Relaxed point defects in CmB6 (Pm-3m)

Each is one defect in a periodic cell, named by the atoms that it adds and removes. Nearby atoms may have rearranged, and its site needn't be the most stable one. Unless it was free, the lattice is the bulk crystal's, which may come from another functional.

One interstitial H atom (B48Cm8H), relaxed in r2SCAN with the lattice free:
57
Lattice="0 -8.2132 0 -8.2449 4.1066 -4.124 -16.4898 16.4264 -16.496" pbc="T T T"
Cm -24.714 12.324 -20.607
Cm -24.714 16.419 -20.607
B -21.438 10.265 -18.538
B -21.444 14.372 -18.501
B -18.556 10.265 -17.305
B -18.532 14.372 -17.301
B -18.556 10.265 -15.661
B -18.532 14.372 -15.664
B -15.666 6.158 -14.428
B -14.432 7.392 -14.418
B -14.43 9.032 -14.425
B -17.322 10.265 -14.414
B -15.683 10.265 -14.41
B -14.43 11.498 -14.425
B -14.432 13.138 -14.418
B -17.305 14.372 -14.432
B -14.431 6.158 -13.181
B -14.456 10.265 -13.177
Cm -12.371 8.23 -12.359
Cm -12.371 12.3 -12.359
B -14.431 6.158 -11.537
B -14.456 10.265 -11.54
B -10.312 3.285 -10.292
B -10.311 4.925 -10.3
B -13.193 6.158 -10.304
B -11.55 6.158 -10.304
B -10.311 7.392 -10.3
B -10.312 9.032 -10.292
B -13.199 10.265 -10.341
B -11.544 10.265 -10.341
B -10.269 2.052 -9.062
B -10.314 6.158 -9.058
Cm -8.274 0.005 -8.235
Cm -8.274 4.099 -8.235
B -10.269 2.052 -7.408
B -10.314 6.158 -7.412
B -9.077 -2.055 -6.18
B -6.185 -0.822 -6.168
B -6.187 0.819 -6.176
B -9.06 2.052 -6.162
B -7.421 2.052 -6.166
B -6.187 3.285 -6.176
B -6.186 4.926 -6.168
B -7.438 6.158 -6.184
B -6.229 -2.055 -4.938
B -6.184 2.052 -4.934
Cm -4.126 -4.036 -4.111
H -4.126 -2.055 -4.111
Cm -4.126 -0.074 -4.111
B -6.229 -2.055 -3.284
B -6.184 2.052 -3.288
B -2.067 -3.288 -2.053
B -2.067 -0.822 -2.053
B -3.305 -6.161 -2.042
B -2.066 -4.928 -2.046
B -3.299 -2.055 -2.005
B -2.066 0.819 -2.046
